Relaxed surfaces of C2SO7 (P21)

Miller indices refer to the conventional cell with roughly a = 4.5 Å, b = 4.5 Å, c = 13.7 Å, beta = 98.3°. A slab's termination, or an adsorbate's site, needn't be the most stable one. Unless it was free, the lattice is the bulk crystal's, which may come from another functional.

A (10-3) slab (12 C, 42 O and 6 S atoms), relaxed in r2SCAN+rVV10:
60
Lattice="4.5226 0 0 0 17.9084 0 0 0 23.1554" pbc="T T F"
O 1.514 2.394 6.702
O 0.945 17.316 7.102
O 1.563 14.064 7.207
O 3.881 10.172 7.356
C 0.124 16.662 7.6
O 3.12 7.133 7.712
C 2.425 13.564 7.795
S 2.019 1.877 7.925
O 3.219 1.115 7.956
O 3.563 4.14 7.979
O 3.826 16.004 8.085
C 2.25 7.71 8.215
O 3.299 13.061 8.374
C 4.475 4.671 8.46
S 4.391 10.513 8.64
O 1.371 8.281 8.716
O 1.047 11.303 8.758
O 0.867 5.21 8.928
O 1.327 2.153 9.143
O 3.721 10.056 9.809
O 1.569 17.085 9.981
O 1.076 14.156 10.378
O 3.662 7.079 10.729
C 0.225 13.519 10.855
O 3.148 4.015 10.978
O 3.616 0.983 11.168
S 2.095 16.609 11.214
O 3.898 12.887 11.319
O 3.312 15.878 11.253
C 2.252 4.553 11.48
C 4.513 1.517 11.675
O 1.637 11.091 11.836
S 4.356 7.369 11.941
O 1.05 8.101 11.902
O 1.354 5.088 11.987
O 0.887 2.055 12.177
C 2.486 10.459 12.3
O 1.4 16.9 12.426
O 3.337 9.823 12.777
O 3.831 6.894 13.174
O 1.46 13.922 13.346
O 3.588 3.918 14.012
O 3.128 0.86 14.227
O 3.308 12.676 14.397
O 3.632 15.698 14.439
S 2.13 13.466 14.515
C 2.214 1.399 14.695
O 1.038 10.917 14.782
C 4.511 16.269 14.941
O 1.565 7.975 15.07
O 1.302 1.93 15.177
S 4.28 4.193 15.23
O 0.958 4.955 15.199
C 0.164 10.415 15.361
O 0.858 16.845 15.443
C 2.385 7.317 15.555
O 1.619 13.806 15.8
O 3.824 9.914 15.949
O 3.207 6.663 16.053
O 3.775 3.676 16.453

A (001) slab (4 C, 14 O and 2 S atoms), relaxed in r2SCAN+rVV10:
20
Lattice="4.5226 0 0 0 4.5479 0 0 0 25.3382" pbc="T T F"
O 1.637 2.321 6.617
C 2.433 3.137 6.817
O 3.236 3.96 6.996
O 3.826 1.731 8.828
O 1.008 4.488 8.827
S 4.329 0.502 9.337
O 3.627 4.397 10.393
O 1.359 2.121 10.939
C 2.256 2.126 11.675
O 3.153 2.139 12.41
O 0.892 4.399 12.928
C 4.517 4.412 13.663
O 3.62 4.417 14.399
O 1.366 2.141 14.945
S 2.068 1.488 16.001
O 1.565 0.259 16.51
O 3.269 2.05 16.511
O 0.975 2.578 18.342
C 0.172 3.401 18.521
O 3.898 4.217 18.722

A (10-2) slab (12 C, 42 O and 6 S atoms), relaxed in r2SCAN+rVV10:
60
Lattice="4.5226 0 0 0 15.3425 0 0 0 26.5148" pbc="T T F"
O 1.524 2.824 6.739
O 3.564 4.853 7.583
O 0.953 15.316 7.77
S 2.035 2.585 8.044
C 4.489 5.437 7.974
O 3.238 1.85 8.232
O 0.889 6.032 8.344
C 0.14 14.779 8.403
O 1.59 12.148 8.614
O 3.85 14.235 9.024
O 1.345 3.112 9.177
C 2.436 11.771 9.308
O 3.759 8.285 9.535
O 3.295 11.389 9.993
O 1.042 9.652 10.518
O 1.586 0.396 10.61
O 3.114 5.393 10.567
S 4.36 8.909 10.666
C 2.235 6.06 10.924
O 1.357 6.724 11.292
O 3.632 2.452 11.39
O 1.06 12.949 11.656
C 4.506 3.11 11.776
S 2.109 0.239 11.923
O 3.752 8.781 11.945
O 3.318 14.867 12.143
O 0.858 3.772 12.155
C 0.211 12.468 12.292
O 3.886 11.989 12.915
O 1.419 0.827 13.024
O 3.68 6.09 13.491
O 1.624 10.27 13.599
C 2.472 9.791 14.223
O 3.119 3.145 14.36
O 1.056 7.392 14.372
S 4.37 6.678 14.592
O 1.491 13.479 14.569
C 2.245 3.807 14.739
O 3.321 9.31 14.858
O 1.37 4.465 15.125
O 3.618 0.193 15.223
C 4.497 0.857 15.591
S 2.099 13.351 15.849
O 0.852 1.524 15.948
O 3.847 6.521 15.905
O 3.303 12.608 15.997
O 1.033 10.87 16.521
O 1.498 13.974 16.98
C 0.174 10.489 17.207
O 3.606 3.805 17.338
O 1.589 8.025 17.491
O 3.851 10.111 17.901
C 2.401 7.481 18.112
O 3.151 0.885 18.17
O 0.976 5.067 18.283
C 2.227 1.48 18.541
S 4.296 4.332 18.471
O 3.215 6.944 18.745
O 1.303 2.064 18.932
O 3.785 4.093 19.775

A (10-1) slab (12 C, 42 O and 6 S atoms), relaxed in r2SCAN+rVV10:
60
Lattice="4.5226 0 0 0 13.8362 0 0 0 26.7274" pbc="T T F"
O 1.633 13.061 6.74
O 1.513 2.795 7.378
O 3.55 5.021 7.416
C 2.45 12.758 7.5
C 4.459 5.724 7.585
O 0.845 6.429 7.731
O 3.701 9.029 8.138
O 3.283 12.456 8.257
O 1.045 10.574 8.588
S 2.036 3.069 8.671
S 4.373 9.93 9.013
O 3.246 2.46 9.107
O 0.977 0.582 9.44
O 1.354 3.981 9.53
O 3.147 6.572 10.022
C 2.261 7.31 10.148
C 0.161 0.352 10.237
O 1.376 8.049 10.282
O 3.843 10.175 10.31
O 3.869 0.122 11.026
O 1.621 12.011 11.307
O 1.562 2.063 11.931
O 3.63 4.187 11.909
C 0.011 4.905 12.033
C 2.435 11.763 12.09
O 0.915 5.622 12.152
O 3.629 8.083 12.643
O 3.254 11.511 12.879
O 1.018 9.586 13.05
S 2.071 2.328 13.232
S 4.332 8.986 13.495
O 3.279 1.728 13.677
O 0.992 13.639 13.849
O 1.368 3.231 14.084
O 3.176 5.692 14.575
C 0.174 13.387 14.638
C 2.272 6.409 14.694
O 1.368 7.126 14.818
O 3.824 9.251 14.796
O 3.882 13.139 15.42
O 1.608 11.192 15.702
O 1.582 1.139 16.417
O 3.637 3.265 16.445
C 2.422 10.962 16.49
C 0 4.004 16.58
O 0.885 4.742 16.706
O 3.615 7.333 17.197
O 3.239 10.732 17.287
O 0.985 8.854 17.62
S 2.112 1.383 17.715
O 3.307 0.74 18.139
S 4.297 8.245 18.056
O 1.022 12.694 18.47
O 1.44 2.285 18.59
O 3.107 4.885 18.997
C 2.198 5.59 19.143
C 0.188 12.392 19.227
O 1.288 6.292 19.312
O 3.774 8.519 19.349
O 3.895 12.089 19.988

A (103) slab (16 C, 56 O and 8 S atoms), relaxed in r2SCAN+rVV10:
80
Lattice="4.5226 0 0 0 20.7197 0 0 0 23.8322" pbc="T T F"
O 1.68 16.944 6.618
O 1.476 2.265 6.717
O 1.022 13.807 6.712
O 0.931 19.92 6.679
O 1.554 10.751 6.859
O 0.802 7.715 7.024
O 1.237 4.681 7.132
S 1.957 3.465 7.314
C 2.445 17.499 7.284
C 0.137 20.53 7.266
C 2.358 10.213 7.496
C 4.468 7.195 7.604
S 4.403 13.88 7.556
O 3.858 0.422 7.839
O 3.847 15.141 7.913
O 3.224 18.056 7.947
O 3.196 3.472 8.011
O 3.776 12.688 8.025
O 3.17 9.672 8.129
O 3.601 6.662 8.168
O 0.942 2.685 9.707
O 1.013 17.212 9.678
O 1.609 20.34 9.681
O 1.414 14.065 9.772
O 1.564 5.56 10.027
O 0.905 11.034 9.976
O 1.367 8.01 10.067
C 2.422 0.179 10.284
C 0.141 3.227 10.359
S 2.07 6.825 10.435
C 2.274 13.587 10.389
S 4.345 17.307 10.446
C 0.016 10.565 10.555
O 3.651 16.12 10.83
O 3.237 0.744 10.894
O 3.841 18.57 10.861
O 3.869 3.759 11.006
O 3.132 13.119 11.012
O 3.65 10.093 11.134
O 3.274 6.916 11.183
O 1.013 20.667 12.649
O 1.389 17.49 12.698
O 1.608 3.104 12.826
O 0.871 14.463 12.82
O 0.976 6.119 12.938
O 1.58 9.013 12.972
O 1.39 11.462 13.002
C 2.277 17.018 13.277
S 4.331 0.038 13.397
S 2.083 10.276 13.386
C 0.013 13.996 13.443
C 2.403 3.636 13.473
C 0.161 6.684 13.548
O 3.825 1.303 13.805
O 3.628 19.573 13.765
O 3.166 16.549 13.856
O 3.203 4.178 14.125
O 3.676 13.518 14.06
O 3.87 7.242 14.151
O 3.274 10.37 14.155
O 1.34 0.201 15.664
O 0.909 17.911 15.703
O 0.935 3.391 15.821
O 1.515 14.895 15.807
O 0.963 9.526 15.885
O 1.585 12.442 15.919
O 1.596 6.441 15.993
C 2.206 20.388 16.228
S 2.142 13.703 16.276
C 0.097 17.37 16.336
S 4.218 3.398 16.518
C 0.183 10.083 16.548
C 2.399 7.052 16.566
O 3.498 2.182 16.7
O 3.064 19.868 16.808
O 3.816 16.831 16.973
O 3.738 4.598 17.115
O 3.283 13.776 17.12
O 3.192 7.663 17.153
O 3.941 10.639 17.215

A (010) slab (12 C, 42 O and 6 S atoms), relaxed in r2SCAN+rVV10 with the first 29 atoms held:
60
Lattice="4.5479 0 0 -1.9899 13.5977 0 0 0 28.8191" pbc="T T F"
O 0.158 9.07 11.068
O 0.318 0.93 11.323
O 2.815 10.627 11.265
S -0.503 10.121 11.77
C 0.135 5.804 11.965
C 1.14 1.02 12.132
O 1.969 1.113 12.944
O 0.145 6.539 12.862
O 0.052 10.631 12.974
O 2.4 4.528 13.33
O 2.426 8.53 13.329
O -0.257 2.971 13.526
O 2.24 12.668 13.584
S 3.061 3.477 14.032
C 2.423 7.794 14.226
C 1.418 12.578 14.393
O 2.413 7.059 15.123
O 2.506 2.967 15.235
O 0.589 12.485 15.205
O 0.132 5.068 15.59
O 0.158 9.07 15.591
O 0.318 0.93 15.845
O 2.815 10.627 15.787
S -0.503 10.121 16.293
C 0.135 5.804 16.487
C 1.14 1.02 16.654
O 0.145 6.539 17.385
O 1.969 1.113 17.467
O 0.052 10.631 17.496
O 0.336 1.053 6.624
C 1.16 1.125 7.432
O 2.004 1.192 8.233
O 2.477 4.545 8.816
O 2.258 8.337 8.783
O -0.23 2.922 9.019
O 2.287 12.677 8.97
S 3.107 3.478 9.517
C 2.339 7.686 9.737
C 1.444 12.557 9.753
O 0.586 12.43 10.53
O 2.528 2.968 10.713
O 2.423 7.033 10.696
O 0.138 5.073 11.063
O 2.428 8.538 17.807
O 2.399 4.475 17.906
O -0.273 2.909 18.142
O 2.256 12.694 18.32
S 3.042 3.426 18.629
C 2.429 7.818 18.716
C 1.421 12.483 19.093
O 2.422 7.099 19.627
O 2.472 2.929 19.831
O 0.584 12.283 19.877
O 0.25 9.085 19.963
O 0.081 5.092 20.189
O 2.867 10.471 20.567
S -0.39 9.961 20.89
C 0.039 5.906 21.017
O 0.006 6.71 21.852
O 0.217 10.257 22.138

A (113) slab (20 C, 70 O and 10 S atoms), relaxed in r2SCAN+rVV10 with the first 55 atoms held:
100
Lattice="6.4139 0 0 1.7423 17.5049 0 0 0 27.9467" pbc="T T F"
O 2.295 1.387 11.182
O 5.453 6.621 11.203
O 2.263 10.93 11.312
O 4.292 3.612 11.382
C 5.452 3.678 11.447
O 0.994 8.82 11.436
S 2.236 9.506 11.399
O 4.196 14.109 11.41
C 4.836 15.076 11.384
O 5.47 16.047 11.355
O 6.605 3.745 11.508
O 3.464 8.793 11.475
O 5.474 11.347 11.655
O 2.267 16.464 11.699
O 5.459 0.92 11.752
O 2.237 5.917 11.782
S 7.717 17.26 12.385
C 4.843 11.517 12.614
C 2.249 5.261 12.735
O 4.218 11.683 13.577
O 2.264 4.602 13.694
O 7.262 16.872 13.673
O 5.487 8.91 13.803
O 2.281 14.028 13.846
O 1.103 1.592 13.873
C 2.263 1.659 13.938
O 4.218 6.8 13.927
S 5.461 7.487 13.89
O 7.421 12.089 13.901
C 1.647 13.056 13.875
O 3.416 1.725 13.999
O 6.689 6.774 13.966
O 2.285 9.327 14.146
O 5.492 14.444 14.19
O 4.013 16.405 14.243
O 5.462 3.897 14.273
S 4.528 15.241 14.876
C 1.654 9.498 15.105
C 5.474 3.241 15.226
O 1.029 9.663 16.068
O 5.489 2.582 16.186
O 4.073 14.852 16.164
O 2.298 6.89 16.294
O 5.506 12.008 16.337
O 1.029 4.78 16.418
S 2.272 5.467 16.381
O 4.232 10.069 16.392
C 4.871 11.037 16.366
O 6.07 17.077 16.364
C 7.23 17.144 16.429
O 3.5 4.754 16.458
O 1.97 17.211 16.491
O 5.51 7.308 16.637
O 2.303 12.425 16.681
O 2.273 1.878 16.764
O 2.13 9.793 6.745
C 2.182 9.231 7.755
O 0.689 0.338 8.741
O 2.235 8.647 8.76
C 8.061 16.99 8.839
O 1.072 5.735 8.93
O 4.175 10.876 8.882
O 7.286 16.133 8.919
C 2.232 5.698 8.96
O 3.392 5.668 8.97
O 6.641 10.856 8.962
S 5.412 11.575 8.951
O 5.431 12.999 8.954
O 2.241 13.4 9.205
O 3.829 1.176 9.263
O 2.125 2.953 9.286
O 5.419 7.931 9.287
S 2.754 1.844 9.916
C 5.436 7.277 10.24
C 1.62 13.548 10.171
O 7.408 13.697 11.141
O 7.215 14.371 16.783
S 1.34 13.204 17.386
C 4.913 7.488 17.617
C 2.273 1.162 17.679
O 2.275 0.45 18.594
O 5.494 4.84 18.608
O 4.322 7.661 18.598
O 7.32 12.79 18.678
S 5.49 3.43 18.814
O 2.911 14.981 18.818
O 4.262 2.724 18.94
C 4.062 15.11 18.941
O 0.315 2.747 18.987
O 1.176 8.006 18.974
O 5.717 10.342 19.016
O 2.396 5.282 19.109
C 1.79 8.989 19.051
O 2.403 9.97 19.142
O 4.296 12.345 19.116
O 5.204 15.234 19.079
S 5.232 11.472 19.739
C 1.685 5.302 20.028
O 0.992 5.314 20.957
O 5.642 11.689 21.082

A (013) slab (16 C, 56 O and 8 S atoms), relaxed in r2SCAN+rVV10 with the first 36 atoms held:
80
Lattice="4.5479 0 0 -1.9899 19.209 0 0 0 25.8879" pbc="T T F"
O -0.257 5.792 10.635
O 0.318 2.709 10.835
O 2.24 19.004 11.122
O 2.426 13.061 11.22
S -0.503 15.288 11.241
O 2.815 16.003 11.24
S 3.061 5.793 11.35
C 2.423 11.906 11.335
C 1.14 2.201 11.471
C 0.135 8.9 11.531
O 2.413 10.752 11.451
O 2.4 7.033 11.595
C 1.418 18.369 11.631
O 2.506 4.582 11.842
O 1.969 1.693 12.112
O 0.589 17.73 12.141
O 0.052 14.799 12.453
O 0.145 8.787 12.685
O 0.158 11.845 13.203
O 0.132 5.818 13.577
O -0.257 2.598 13.836
O -1.672 18.723 14.036
O 2.24 15.81 14.324
O 2.426 9.866 14.422
S -0.503 12.093 14.442
O 2.815 12.808 14.441
C 2.423 8.711 14.537
S 3.061 2.598 14.551
C 0.135 5.706 14.732
O 2.413 7.557 14.653
C -0.85 18.216 14.673
O 2.4 3.838 14.797
C 1.418 15.175 14.832
O 2.506 1.387 15.043
O 0.589 14.535 15.342
O -0.021 17.708 15.313
O 0.145 18.375 6.833
O 0.222 12.273 7.229
O -0.235 9.023 7.398
O 0.373 5.927 7.559
O -0.309 2.99 7.845
O 2.49 16.237 7.82
C 2.474 15.105 8.08
S -0.519 18.524 8.082
O 0.242 0.027 8.156
C 1.164 5.426 8.236
S 3.117 9.035 8.168
O 2.451 13.971 8.321
C 3.407 2.378 8.368
C 0.204 12.129 8.378
O 2.486 10.276 8.47
O 2.526 7.817 8.606
O 2.559 1.769 8.881
O 1.968 4.917 8.909
O 0.038 17.948 9.259
O 0.184 11.984 9.532
O 0.163 15.048 10.003
O 0.136 9.006 10.374
O 0.053 11.606 15.655
O 0.145 5.586 15.885
O 0.177 8.661 16.427
O 0.073 2.635 16.757
O 2.244 18.547 17.056
O 2.866 15.459 17.274
O 2.439 6.575 17.541
O 2.226 12.483 17.593
S -0.475 8.802 17.689
O 2.83 9.491 17.747
S 0.976 18.542 17.706
O 2.248 0.556 17.84
C 2.392 5.437 17.759
C 0.038 2.423 17.901
C -0.876 14.884 17.88
O 2.339 4.3 17.991
C 1.391 11.829 18.054
O 0.472 17.35 18.294
O 0.556 11.172 18.529
O -0.074 14.315 18.495
O 0.086 8.213 18.854
O 0.012 2.219 19.039

A (11-4) slab (20 C, 70 O and 10 S atoms), relaxed in r2SCAN+rVV10 with the first 40 atoms held:
100
Lattice="6.4139 0 0 -1.3395 17.7599 0 0 0 25.815" pbc="T T F"
S 2.821 1.018 10.715
S 5.568 10.151 10.775
O 5.56 7.349 11.116
O 1.15 15.16 11.169
O 2.367 2.21 11.34
O 3.785 0.193 11.367
O 3.488 5.04 11.542
O 0.383 10.091 11.49
O 4.326 10.057 11.457
O -0.797 12.814 11.472
C 4.986 13.788 11.487
O 4.361 14.765 11.506
O 1.174 4.891 11.649
C 2.335 4.967 11.596
O -0.765 17.536 11.711
O 2.406 12.398 11.817
O 5.531 2.68 11.907
O 2.344 7.783 11.917
C 2.356 8.594 12.742
C 5.014 17.381 12.67
S 6.046 3.081 13.17
S 2.379 12.213 13.231
O 2.371 9.412 13.571
O 4.375 17.223 13.624
O 0.596 2.256 13.822
O 5.592 4.272 13.796
O 1.136 12.12 13.912
O 3.607 12.153 13.945
O 2.428 14.877 13.927
C 1.797 15.851 13.942
O 0.299 7.103 13.998
O 1.172 16.827 13.962
O 4.399 6.953 14.104
C 5.56 7.03 14.051
O 3.799 1.839 14.166
O -0.784 14.461 14.272
O 2.342 4.743 14.362
O 5.569 9.846 14.372
C 3.165 1.684 15.125
C 5.581 10.657 15.197
O 2.5 3.774 6.92
O 2.324 7.904 6.933
O -0.905 12.368 6.889
O 4.287 16.169 6.97
C 2.425 4.535 7.785
C 4.88 12.725 7.793
S 4.727 16.588 8.257
S 2.34 8.012 8.351
O 2.278 10.798 8.456
O 2.352 5.311 8.654
O 4.238 13.088 8.694
O 5.63 0.071 8.797
C 1.695 11.744 8.793
O 0.305 2.989 9.016
O 3.578 8.088 9.046
O -0.772 15.776 8.988
C 5.57 2.897 9.122
O 1.116 8.054 9.076
O 1.12 12.698 9.115
O 4.413 2.807 9.211
O 2.414 15.481 9.25
O 2.315 0.626 9.445
O 5.533 5.756 9.427
O 5.589 10.354 9.364
C 1.786 15.319 10.213
C 5.545 6.551 10.269
S 2.846 5.158 15.625
S -0.831 14.273 15.684
O -0.818 11.47 16.029
O 2.526 1.527 16.08
O 2.404 6.366 16.225
O 3.797 4.335 16.297
O 4.332 14.169 16.348
O -0.758 16.919 16.312
C 6.38 0.139 16.393
O 0.384 14.214 16.419
O 5.778 1.126 16.485
O 3.473 9.183 16.47
O 0.637 3.94 16.606
C 2.326 9.123 16.584
O 1.167 9.062 16.701
O 2.461 16.51 16.741
O 2.331 11.933 16.848
O 5.601 6.76 16.939
C -0.006 3.924 17.575
C 2.352 12.775 17.644
S -0.303 7.346 18.135
S 2.428 16.388 18.165
O 2.373 13.619 18.442
O 5.763 3.904 18.537
O 5.437 8.449 18.728
O 3.899 1.388 18.829
O 0.836 6.772 18.767
O 1.179 16.375 18.842
C 3.176 2.296 18.869
O 2.454 3.202 18.921
O 3.656 16.33 18.881
C -0.845 11.31 19.006
O 0.316 11.273 19.018
O 4.41 11.352 19.006

A (110) slab (16 C, 56 O and 8 S atoms), relaxed in r2SCAN+rVV10 with the first 35 atoms held:
80
Lattice="6.4139 0 0 -1.411 13.6699 0 0 0 25.9737" pbc="T T F"
O 2.334 4.395 10.529
O 2.353 8.375 10.957
O -0.851 8.912 11.018
S 4.599 9.954 11.157
C 4.915 5.599 11.299
S 2.308 3.251 11.38
O -0.273 12.305 11.399
C 0.888 12.397 11.417
O 2.041 12.486 11.432
C 1.718 7.577 11.513
C 5.51 0.755 11.63
O 1.065 2.696 11.787
O 3.536 2.696 11.834
O 4.289 6.264 12.014
O 1.078 6.781 12.063
O 4.145 10.333 12.448
O 5.525 0.728 12.794
O 0.895 10.253 13.18
O 2.308 0.455 13.664
O 5.559 4.066 13.719
O 2.357 4.603 13.778
O 5.578 8.045 14.147
O 2.374 8.582 14.207
S 1.41 9.624 14.347
C 1.726 5.27 14.489
S 5.533 2.922 14.57
O 2.952 11.976 14.589
C 4.113 12.067 14.607
O -1.148 12.156 14.622
C 4.943 7.248 14.703
C 2.321 0.426 14.82
O 0.347 2.367 15.024
O 4.29 2.367 14.977
O 1.1 5.935 15.204
O 4.303 6.452 15.253
O 0.748 10.976 6.753
O 2.33 1.123 7.26
O 2.285 5.519 7.327
O 5.49 4.948 7.47
O 5.503 8.575 7.595
O 2.33 9.33 7.68
S 1.308 10.307 7.873
C 1.676 6.098 8.122
O 2.934 12.555 8.133
S 5.491 3.724 8.198
C 4.088 12.693 8.208
C 4.868 7.89 8.285
O -1.181 12.842 8.261
C 2.316 1.109 8.415
O 0.315 3.111 8.544
O 4.263 3.086 8.525
O 1.056 6.68 8.917
O 4.228 7.204 8.967
O 0.854 10.595 9.191
O 2.305 1.094 9.581
O 4.084 10.583 9.99
O 5.496 0.787 10.473
O 5.544 4.927 10.591
O 0.953 10.001 15.638
O 2.334 0.404 15.985
O 4.078 9.846 16.406
O 2.38 3.69 16.756
O 5.535 0.131 16.871
O 5.622 4.308 16.894
O 2.327 7.642 17.448
O -0.837 8.253 17.52
S 4.569 9.262 17.607
S 2.333 2.631 17.71
C 4.955 4.872 17.657
C 0.903 11.659 17.834
O 2.045 11.835 17.825
O -0.249 11.484 17.862
C 5.568 0.03 18.029
C 1.737 6.797 17.984
O 1.083 2.127 18.161
O 3.55 2.138 18.262
O 4.294 5.428 18.431
O 1.145 5.958 18.521
O 4.06 9.651 18.873
O 4.194 13.598 19.182

A (100) slab (12 C, 42 O and 6 S atoms), relaxed in r2SCAN+rVV10:
60
Lattice="4.5226 0 0 0 13.7426 0 0 0 26.8178" pbc="T T F"
O 0.907 0.622 6.682
O 1.001 10.539 7.177
C 0.133 0.74 7.537
O 3.762 8.837 7.485
O 0.931 6.414 7.897
S 4.388 10.053 7.884
O 3.586 5.043 8.018
C 4.52 5.732 7.967
O 3.87 0.857 8.385
O 1.528 2.991 8.678
O 3.84 10.798 8.966
O 1.625 12.859 9.354
O 1.405 8.821 9.739
S 2.034 3.62 9.849
C 2.267 8.057 9.891
O 3.128 7.299 10.052
C 2.442 12.897 10.172
O 3.245 3.18 10.448
O 1.33 4.73 10.404
O 3.263 12.928 10.997
O 0.971 1.467 11.282
O 1.022 11.201 11.818
O 3.636 9.647 11.918
C 0.16 1.496 12.118
O 0.883 7.103 12.316
C 4.517 6.367 12.441
S 4.336 10.778 12.432
O 3.629 5.63 12.559
O 3.877 1.525 12.946
O 1.565 3.609 13.242
O 3.826 11.451 13.575
O 1.616 13.535 13.871
O 1.368 9.43 14.258
S 2.075 4.281 14.386
C 2.256 8.693 14.377
O 3.144 7.957 14.502
C 2.422 13.564 14.7
O 1.374 5.413 14.9
O 3.284 3.859 15
O 3.232 13.593 15.536
O 1.002 2.131 15.821
O 3.591 10.329 16.414
O 0.983 11.879 16.37
C 0.181 2.163 16.646
O 0.867 7.761 16.766
C 0.005 7.003 16.927
S 4.295 11.44 16.969
O 3.666 6.239 17.078
O 3.887 2.201 17.463
O 1.579 4.261 17.852
O 3.789 12.068 18.139
O 1.609 0.46 18.433
O 1.324 10.017 18.799
S 2.127 5.007 18.934
O 3.192 8.646 18.921
C 2.258 9.328 18.851
C 2.395 0.577 19.28
O 1.5 6.223 19.333
O 3.262 4.521 19.641
O 3.168 0.696 20.136

A (012) slab (12 C, 42 O and 6 S atoms), relaxed in r2SCAN+rVV10 with the first 23 atoms held:
60
Lattice="4.5479 0 0 -1.9899 16.3314 0 0 0 25.5196" pbc="T T F"
O 0.318 4.887 10.566
O 0.158 14.311 11.097
O 2.506 6.921 11.186
O 0.145 11.21 11.188
C 1.14 4.514 11.289
O 4.23 2.086 11.418
C 3.408 1.563 12.042
O 1.969 4.141 12.017
O -1.733 15.498 12.123
S -0.503 14.797 12.263
O 0.132 8.474 12.645
O 2.579 1.036 12.667
O 2.426 12.609 12.68
C 2.423 11.499 13.019
O 2.413 10.39 13.359
O -0.257 5.366 13.531
O 0.052 14.555 13.548
C 0.135 8.59 13.8
S 3.061 5.507 14.232
O 2.4 6.771 14.229
O 0.318 2.382 14.331
O 2.506 4.416 14.951
O 0.145 8.705 14.954
O 0.342 7.925 6.782
O 2.106 0.679 7.318
C 1.175 7.503 7.462
O -0.269 4.898 7.579
O 2.029 7.075 8.132
C 3.443 4.346 8.16
O 0.261 1.903 8.402
S 1.461 1.143 8.498
O 2.592 3.796 8.731
O 2.454 15.164 8.815
O 0.234 10.933 8.885
C 2.451 14.068 9.202
O 2.44 12.969 9.571
O 2.009 0.841 9.776
O -0.21 7.835 9.811
C 0.191 11.071 10.034
O 2.446 9.272 10.444
S 3.093 8.003 10.477
O 0.174 11.831 14.896
C 1.139 2.003 15.05
O 2.271 15.912 15.317
O 1.969 1.617 15.77
C 1.427 15.351 15.879
O 2.841 12.957 15.999
S -0.474 12.253 16.095
O 0.085 5.908 16.404
O 2.45 10.031 16.416
O 0.581 14.796 16.451
C 2.41 8.944 16.82
O 2.362 7.862 17.237
O 4.224 2.618 17.37
O 0.086 11.936 17.36
C 0.045 5.92 17.567
O 2.259 3.999 17.891
S 2.942 2.751 17.979
O 2.391 1.68 18.732
O 0.014 5.939 18.723

A (101) slab (12 C, 42 O and 6 S atoms), relaxed in r2SCAN+rVV10 with the first 22 atoms held:
60
Lattice="4.5226 0 0 0 15.0878 0 0 0 26.2625" pbc="T T F"
O 1.561 4.76 10.899
O 3.881 2.671 11.265
O 1.009 13.5 11.399
S 2.067 5.748 11.788
O 1.365 6.982 11.928
O 3.626 12.047 11.981
S 4.328 13.281 12.121
O 3.271 5.529 12.51
O 1.619 1.271 12.644
O 3.823 14.269 13.01
O 0.897 9.772 13.089
C 2.428 1.545 13.423
C 0 9.114 13.417
O 3.625 8.451 13.738
O 0.979 4.091 13.797
O 3.241 1.821 14.211
O 1.364 12.548 14.269
C 0.167 4.367 14.584
C 2.261 11.886 14.591
O 3.159 11.228 14.918
O 1.561 6.731 14.998
O 3.881 4.642 15.364
O 1.407 2.56 6.737
O 1.049 11.507 7.202
S 1.955 3.501 7.652
O 1.292 4.739 7.891
O 3.783 9.98 7.952
S 4.428 11.25 8.007
O 3.21 3.24 8.275
O 1.71 14.462 8.427
O 3.891 12.27 8.844
O 0.953 7.7 8.989
C 0.036 7.057 9.285
C 2.479 14.69 9.26
O 3.638 6.409 9.575
O 0.975 2.078 9.711
O 1.429 10.555 10.122
O 3.258 14.927 10.094
C 0.164 2.379 10.491
C 2.306 9.879 10.473
O 3.182 9.212 10.835
O 0.979 0.502 15.545
S 2.126 7.699 15.871
O 1.466 8.95 16.046
O 3.591 14.129 16.083
S 4.293 0.271 16.255
O 3.345 7.435 16.55
O 1.639 3.418 16.906
O 3.79 1.239 17.167
O 0.881 11.726 17.196
C 2.463 3.8 17.629
C 0.102 10.946 17.567
O 3.854 10.169 17.947
O 1.042 6.449 18.078
O 3.276 4.18 18.365
O 1.306 14.511 18.392
C 2.184 13.798 18.66
C 0.194 6.747 18.82
O 3.059 13.099 18.956
O 3.891 7.045 19.572

A (011) slab (12 C, 42 O and 6 S atoms), relaxed in r2SCAN+rVV10 with the first 37 atoms held:
60
Lattice="4.5479 0 0 -1.9899 14.3301 0 0 0 29.7054" pbc="T T F"
O 0.318 1.799 11.091
O 2.426 9.805 11.102
O 0.052 11.91 11.429
C 2.423 8.823 11.721
C 1.14 1.629 11.888
O 0.132 5.806 12.155
O 2.413 7.842 12.341
O 1.969 1.46 12.688
O 2.24 13.65 12.65
C 0.135 6.221 13.239
O 0.158 9.603 13.419
C 1.418 13.31 13.39
O -0.257 3.04 13.827
O 2.4 4.579 14.131
O 2.815 11.018 14.097
O 0.589 12.965 14.131
O 0.145 6.635 14.322
S -0.503 10.379 14.417
S 3.061 3.36 14.466
O 0.318 0.371 15.383
O 2.506 2.497 15.447
O 2.426 8.377 15.394
O 0.052 10.483 15.72
C 2.423 7.395 16.013
C 1.14 0.201 16.179
O 0.132 4.378 16.447
O 2.413 6.415 16.632
O 2.24 12.223 16.942
O 1.969 0.033 16.979
C 0.135 4.794 17.531
O 0.158 8.176 17.711
C 1.418 11.882 17.681
O 4.291 1.613 18.118
O 2.4 3.152 18.423
O 2.815 9.591 18.388
O 0.589 11.538 18.423
O 0.145 5.208 18.614
O 0.344 3.473 6.632
C 1.169 3.283 7.42
O 4.276 0.862 8.25
O 2.015 3.091 8.198
C 3.443 0.51 8.972
O 0.126 11.128 9.093
O -0.224 4.413 9.526
O 2.593 0.156 9.683
O 2.477 6.013 9.831
O -1.716 12.582 9.848
S -0.51 11.877 10.121
S 3.107 4.78 10.163
O 2.525 3.921 11.136
S -0.504 8.948 18.713
S 3.056 1.926 18.754
O 2.427 6.929 19.637
O 2.496 1.056 19.726
O 0.037 9.03 20.023
C 2.401 5.981 20.305
O 0.072 2.944 20.751
O 2.367 5.043 20.986
C 0.073 3.379 21.831
O 0.085 3.809 22.905
